Relaxed structures from a DFT study of the reaction Si-O + NH3 → Si-NH2 + H-O of one molecule with one Si-O bond in amorphous silicon oxycarbide with 9% C and no H (modelled as Si42C10O64)

They can include metastable forms, forms that only their symmetry keeps from distorting, and reference structures, such as a clean host or a free molecule. Many lattices were held, and may come from another functional. Learned potentials proposed many of the starting structures, and made any amorphous part.

A cell of the film after the reaction (10 C, 3 H, 1 N, 64 O and 42 Si atoms), relaxed in r2SCAN+rVV10:
120
Lattice="11.5211 0.0333 0.2848 0.0338 11.5168 0.5109 0.2905 0.5199 11.7174" pbc="T T T"
O 0.275 8.827 0.548
Si 10.983 0.66 0.696
Si 8.027 7.395 0.713
O 4.789 2.539 0.844
C 4.278 5.39 0.836
O 6.929 4.384 1.152
O 9.649 1.234 1.421
O 6.681 6.945 1.507
Si 0.406 3.277 1.595
O 1.562 4.445 1.621
O 11.548 6.478 1.632
O 2.678 1.166 1.66
Si 5.918 5.551 1.717
Si 10.156 5.652 1.767
O 8.744 8.434 1.751
Si 3.956 2.055 2.146
O 10.507 4.105 2.063
Si 0.513 9.251 2.092
Si 2.961 5.069 2.203
C 0.222 11.073 2.271
O 7.363 1.246 2.424
Si 1.461 0.587 2.605
O 1.975 8.805 2.615
Si 8.88 0.946 2.785
O 9.356 6.248 3.038
O 4.839 1.047 3.057
O 2.694 6.412 3.116
C 0.745 2.243 3.159
C 3.585 3.59 3.197
Si 9.206 7.868 3.223
O 5.641 5.455 3.317
Si 6.29 1.5 3.581
C 10.77 8.651 3.721
Si 2.506 7.879 3.837
O 9.054 10.902 3.752
O 6.324 3.064 3.888
Si 10.58 10.442 3.962
O 9.527 1.696 4.075
Si 2.097 3.135 4.15
Si 5.138 4.117 4.09
O 3.927 8.536 4.333
O 2.175 11.138 4.256
O 8.113 7.993 4.394
Si 10.886 2.303 4.701
O 1.42 4.51 4.723
O 6.772 0.748 4.889
O 10.443 3.803 5.16
O 2.553 2.14 5.368
Si 11.215 7.949 5.421
C 1.448 8.363 5.411
Si 1.367 10.277 5.397
O 11.315 10.78 5.382
O 11.029 6.335 5.486
O 5.085 4.318 5.694
O 3.607 6.453 5.726
Si 11.52 4.837 5.757
O 5.914 7.651 5.758
Si 4.351 7.928 5.776
Si 7.403 8.223 5.804
O 7.346 9.809 6.049
O 11.558 1.656 6.075
Si 1.552 1.295 6.329
O 4.964 10.836 6.508
Si 6.56 11.134 6.48
Si 4.185 5.239 6.634
O 10.362 8.544 6.702
O 0.291 4.481 7.035
C 1.938 11.001 6.963
O 8.108 7.507 7.071
O 3 4.352 7.244
Si 1.885 7.977 7.271
C 3.69 8.563 7.447
Si 3.708 10.492 7.477
O 5.013 5.986 7.817
O 1.846 1.693 7.881
Si 1.598 4.839 7.915
O 1.669 6.475 7.879
Si 9.29 8.245 7.907
O 7.203 11.675 7.85
O 0.889 8.88 8.253
Si 0.916 10.484 8.46
Si 4.675 7.403 8.576
O 8.737 9.62 8.585
O 3.975 11.506 8.778
Si 2.646 0.724 8.951
O 11.055 11.354 8.955
O 9.862 7.29 9.073
O 6.044 8.117 9.067
Si 7.858 10.893 9.103
O 1.567 4.022 9.292
H 5.001 4.432 9.287
Si 10.301 0.747 9.611
O 10.505 2.372 9.553
O 1.759 10.929 9.798
O 3.895 6.875 9.903
H 5.757 3.107 9.971
H 6.783 5.005 10.024
O 6.563 10.476 10.009
O 8.771 11.909 9.957
N 5.451 4.067 10.123
O 10.806 5.023 10.086
O 2.813 1.72 10.198
O 7.562 5.579 10.281
Si 10.449 6.586 10.406
Si 6.335 8.941 10.445
O 0.324 7.335 10.473
Si 1.985 3.103 10.565
Si 10.582 3.527 10.729
O 7.778 8.598 11.083
O 3.03 4.051 11.307
O 9.117 3.685 11.441
O 5.079 8.611 11.434
Si 4.048 7.324 11.465
C 0.479 2.86 11.627
Si 4.59 4.283 11.594
Si 8.289 5.077 11.635
O 10.895 11.851 11.592
Si 0.965 7.826 11.859
O 2.563 7.756 11.899
C 9.427 6.501 11.974

A cell of the film with the gas or its products, at a minimum along the reaction's path (10 C, 3 H, 1 N, 64 O and 42 Si atoms), relaxed in r2SCAN+rVV10:
120
Lattice="12.1767 0.158 0.2167 0.1586 11.6059 -0.4266 0.2166 -0.4225 12.1184" pbc="T T T"
O 0.701 0.428 0.049
Si 2.33 4.017 0.168
O 7.155 9.459 0.191
Si 4.427 5.999 0.3
C 4.839 7.827 0.549
C 3.681 2.777 0.597
Si 3.034 8.573 0.651
Si 11.887 4.818 0.896
O 3.44 0.119 1.046
Si 5.412 3.284 0.973
O 6.392 1.965 1.105
O 10.717 5.903 1.088
C 1.629 7.405 1.126
O 0.333 9.965 1.133
C 11.341 3.043 1.21
Si 9.393 2.941 1.358
C 8.289 4.547 1.448
Si 7.683 9.87 1.636
C 1.251 4.504 1.728
O 7.563 11.441 1.683
Si 3.112 1.513 1.811
O 3.761 5.727 1.848
O 3.051 9.625 1.893
Si 0.488 8.594 1.972
Si 9.509 5.679 2.092
O 9.219 9.64 2.088
O 1.548 1.712 2.218
Si 2.183 6.027 2.297
Si 5.681 7.754 2.325
Si 7.258 1.382 2.38
Si 0.484 2.931 2.426
O 11.226 8.066 2.367
O 5.672 3.882 2.493
O 8.722 2.076 2.588
O 6.331 6.319 2.645
O 8.882 7.07 2.554
O 6.842 8.864 2.583
Si 6.957 4.821 2.772
Si 9.758 8.378 2.905
O 5.173 10.84 2.974
O 3.896 1.565 3.232
Si 3.984 9.75 3.189
O 10.166 4.878 3.366
O 4.565 8.246 3.426
O 0.918 8.855 3.528
O 6.458 1.464 3.804
O 1.976 6.515 3.867
Si 5.041 0.742 4.027
O 12.169 3.006 4.195
O 7.675 4.56 4.222
O 3.095 10.341 4.374
O 9.729 8.46 4.522
Si 1.102 7.69 4.645
Si 9.239 4.588 4.681
O 9.781 3.19 5.309
O 11.869 7.163 5.299
Si 3.451 11.402 5.544
O 4.677 0.56 5.61
Si 11.364 2.869 5.594
O 9.516 5.901 5.589
Si 10.278 7.342 5.57
O 2.125 0.908 5.993
O 1.712 8.425 5.972
O 11.697 1.455 6.359
O 11.792 3.965 6.704
O 3.346 10.448 6.864
Si 0.85 0.844 6.985
O 9.943 7.947 7.023
O 0.805 10.851 6.961
Si 1.932 9.628 7.054
H 10.063 9.721 7.608
H 11.308 10.688 8.002
Si 11.091 4.348 8.123
O 11.226 5.939 8.144
O 1.268 1.767 8.249
H 9.755 11.238 8.215
O 9.545 3.827 8.252
N 10.359 10.418 8.303
Si 10.316 7.212 8.44
O 1.865 9.004 8.527
O 2.299 4.29 8.843
O 6.988 3.279 9.168
O 4.911 4.877 9.187
O 8.945 6.71 9.16
O 3.319 6.918 9.225
O 11.148 8.303 9.232
Si 1.281 3.058 9.282
Si 8.595 3.19 9.409
O 11.927 3.744 9.358
O 9.04 1.627 9.588
Si 3.385 5.299 9.566
Si 2.285 8.087 9.777
O 4.603 2.442 10.01
Si 5.66 3.696 10.022
Si 10.492 9.585 10.125
O 6.791 7.791 10.229
O 1.124 7.133 10.419
Si 8.356 7.385 10.515
O 3.571 0.124 10.613
O 9.695 11.002 10.61
O 11.363 1.304 10.776
O 8.809 4.006 10.791
O 9.355 8.604 10.841
Si 9.771 0.958 10.891
O 11.898 9.825 10.948
Si 3.514 1.704 10.976
C 1.762 2.425 10.97
O 5.272 9.804 11.041
C 2.618 9.189 11.274
Si 3.86 10.546 11.287
O 0.461 4.909 11.404
C 3.14 5.171 11.395
Si 6.08 8.489 11.517
Si 1.536 6.125 11.62
Si 0.306 1.445 11.707
O 8.225 6.31 11.744
Si 0.92 9.995 11.732
C 6.029 4.264 11.828
Si 7.884 4.719 11.94
O 9.15 1.688 12.174

A cell of the film with the gas or its products, at a minimum along the reaction's path (10 C, 3 H, 1 N, 64 O and 42 Si atoms), relaxed in r2SCAN+rVV10:
120
Lattice="12.1767 0.158 0.2167 0.1586 11.6059 -0.4266 0.2166 -0.4225 12.1184" pbc="T T T"
Si 0.847 10.404 -0.178
O 0.78 0.403 0.096
Si 2.395 3.996 0.235
Si 4.493 5.964 0.385
O 7.243 9.358 0.351
C 4.916 7.781 0.649
C 3.734 2.743 0.673
Si 3.126 8.53 0.753
Si 11.95 4.779 0.94
Si 5.465 3.247 1.031
O 3.479 0.091 1.149
O 6.474 1.951 1.128
O 10.766 5.843 1.127
C 11.409 2.996 1.236
C 1.704 7.386 1.217
Si 9.464 2.811 1.329
O 0.553 10.036 1.372
C 8.352 4.445 1.504
O 7.543 11.399 1.688
C 1.305 4.478 1.787
Si 7.717 9.838 1.806
Si 3.167 1.49 1.909
O 3.82 5.685 1.929
O 3.15 9.572 1.996
Si 9.56 5.613 2.131
Si 0.587 8.586 2.09
O 9.27 9.646 2.196
O 1.599 1.69 2.307
O 11.301 8.09 2.325
Si 7.303 1.335 2.416
Si 2.244 5.993 2.382
Si 5.753 7.691 2.434
Si 0.539 2.915 2.495
O 8.953 7.038 2.521
O 8.798 1.972 2.582
O 5.718 3.83 2.557
O 6.411 6.25 2.714
O 6.904 8.798 2.732
Si 7.019 4.742 2.838
Si 9.836 8.334 2.907
O 5.244 10.791 3.058
O 3.951 1.516 3.327
Si 4.072 9.694 3.298
O 10.217 4.872 3.435
O 4.631 8.178 3.532
O 0.957 8.786 3.66
O 6.504 1.463 3.833
O 2.049 6.467 3.959
Si 5.117 0.693 4.107
O 12.238 3.054 4.271
O 7.733 4.493 4.288
O 9.838 8.363 4.52
O 3.173 10.284 4.475
Si 9.295 4.557 4.748
Si 1.167 7.623 4.769
N 8.126 10.962 4.919
H 8.599 0.153 5.253
H 8.688 10.186 5.267
O 9.852 3.168 5.379
O 11.941 7.065 5.395
Si 10.347 7.287 5.618
Si 3.519 11.359 5.638
O 4.756 0.507 5.695
Si 11.448 2.931 5.689
O 9.556 5.862 5.668
H 7.482 11.21 5.67
O 2.206 0.878 6.076
O 1.75 8.38 6.098
O 11.8 1.533 6.45
O 11.81 4.094 6.766
O 9.979 7.967 7.019
O 3.393 10.409 6.961
O 0.856 10.852 7.032
Si 0.92 0.832 7.068
Si 1.951 9.622 7.152
Si 11.163 4.487 8.213
O 1.356 1.784 8.311
O 11.309 6.092 8.323
O 9.611 3.972 8.356
Si 10.353 7.382 8.469
O 1.897 9.01 8.641
O 2.38 4.302 8.909
O 7.071 3.297 9.238
O 11.064 8.654 9.162
Si 1.353 3.071 9.333
O 4.983 4.872 9.27
O 3.391 6.923 9.32
O 9.047 6.863 9.277
O 12.012 3.799 9.398
Si 8.684 3.217 9.459
O 9.167 1.665 9.554
Si 3.459 5.3 9.647
Si 2.352 8.085 9.87
O 4.681 2.417 10.077
Si 5.729 3.68 10.09
O 9.915 10.895 10.179
O 6.908 7.826 10.352
O 1.179 7.13 10.5
Si 10.608 9.456 10.489
O 3.66 0.094 10.709
Si 8.446 7.377 10.688
Si 9.921 0.89 10.761
O 11.504 1.26 10.765
O 8.886 3.924 10.901
Si 3.586 1.68 11.042
C 1.839 2.417 11.021
O 9.542 8.473 11.205
O 5.371 9.797 11.194
C 2.709 9.162 11.383
O 11.933 9.674 11.35
Si 3.946 10.526 11.395
O 0.533 4.898 11.466
C 3.206 5.159 11.474
Si 0.396 1.422 11.741
Si 1.6 6.116 11.704
Si 6.161 8.465 11.651
O 8.273 6.228 11.821
C 6.082 4.227 11.9
Si 7.933 4.645 12.02
O 9.314 1.441 12.162

A cell of the film with the gas or its products, at a minimum along the reaction's path (10 C, 3 H, 1 N, 64 O and 42 Si atoms), relaxed in r2SCAN+rVV10:
120
Lattice="12.1767 0.158 0.2167 0.1586 11.6059 -0.4266 0.2166 -0.4225 12.1184" pbc="T T T"
O 0.662 0.446 0.006
Si 2.317 4.044 0.139
O 7.186 9.479 0.173
Si 4.429 6.029 0.263
C 4.843 7.859 0.523
C 3.667 2.811 0.575
Si 3.042 8.601 0.627
Si 5.399 3.32 0.949
Si 11.87 4.86 0.86
O 3.402 0.156 1.036
O 6.373 2 1.078
O 10.704 5.949 1.052
C 1.63 7.438 1.091
O 0.369 10.015 1.136
C 11.324 3.088 1.19
Si 9.375 3.004 1.345
C 8.275 4.606 1.423
Si 7.687 9.915 1.624
O 7.542 11.483 1.649
C 1.24 4.545 1.687
Si 3.093 1.555 1.796
O 3.761 5.752 1.805
O 3.048 9.651 1.865
Si 0.498 8.63 1.954
Si 9.495 5.74 2.061
O 9.217 9.708 2.104
O 1.525 1.753 2.184
Si 2.188 6.053 2.259
Si 5.678 7.797 2.307
O 11.227 8.119 2.317
Si 7.243 1.423 2.353
Si 0.468 2.977 2.395
O 5.667 3.925 2.465
O 8.876 7.138 2.512
O 8.703 2.123 2.563
O 6.322 6.362 2.634
O 6.833 8.912 2.562
Si 6.95 4.865 2.749
Si 9.768 8.43 2.884
O 5.155 10.882 2.939
O 3.875 1.607 3.217
Si 3.974 9.79 3.166
O 10.156 4.945 3.338
O 4.558 8.286 3.403
O 0.93 8.862 3.509
O 6.44 1.505 3.775
O 2.009 6.531 3.829
Si 5.026 0.779 4.005
O 12.166 3.064 4.166
O 7.673 4.606 4.197
O 3.078 10.381 4.344
O 9.767 8.48 4.5
Si 1.127 7.692 4.617
Si 9.238 4.632 4.655
O 11.9 7.137 5.243
O 9.78 3.228 5.266
Si 10.32 7.36 5.537
Si 3.443 11.431 5.528
O 4.671 0.585 5.588
Si 11.359 2.884 5.56
O 9.518 5.938 5.577
O 2.126 0.942 5.991
O 1.729 8.413 5.951
O 11.695 1.464 6.297
O 11.78 3.959 6.695
O 3.353 10.452 6.832
O 0.805 10.841 6.884
Si 0.823 0.833 6.955
O 10.059 7.979 6.996
Si 1.926 9.645 7.012
H 10.651 9.903 7.777
Si 11.058 4.299 8.11
O 1.235 1.763 8.227
O 9.518 3.768 8.223
O 11.163 5.891 8.154
Si 10.281 7.19 8.378
H 9.544 11.002 8.369
O 1.87 9.017 8.493
N 10.231 10.298 8.603
O 2.275 4.304 8.818
O 6.957 3.273 9.137
O 4.897 4.888 9.149
O 8.898 6.794 9.102
O 3.332 6.934 9.201
Si 1.263 3.054 9.252
O 11.261 8.155 9.266
Si 8.559 3.164 9.393
O 11.906 3.738 9.353
Si 3.374 5.306 9.53
O 8.973 1.603 9.605
Si 2.34 8.131 9.742
H 11.938 7.714 9.838
O 4.571 2.466 9.985
Si 5.64 3.707 9.991
O 6.794 7.872 10.203
Si 10.406 9.727 10.198
O 1.136 7.166 10.363
Si 8.348 7.437 10.494
O 3.557 0.148 10.598
O 8.779 4.051 10.732
O 11.319 1.338 10.772
Si 9.732 0.985 10.913
O 9.431 8.564 10.869
O 9.645 11.063 10.869
Si 3.492 1.727 10.958
C 1.741 2.447 10.951
O 11.868 9.753 10.979
O 5.278 9.861 11.068
C 2.62 9.216 11.249
Si 3.852 10.583 11.283
O 0.44 4.966 11.366
C 3.132 5.2 11.36
Si 6.09 8.539 11.51
Si 1.541 6.152 11.596
Si 0.274 1.474 11.685
O 8.198 6.337 11.695
Si 0.904 10.015 11.717
C 6.015 4.29 11.793
Si 7.869 4.747 11.9
O 9.116 1.818 12.139
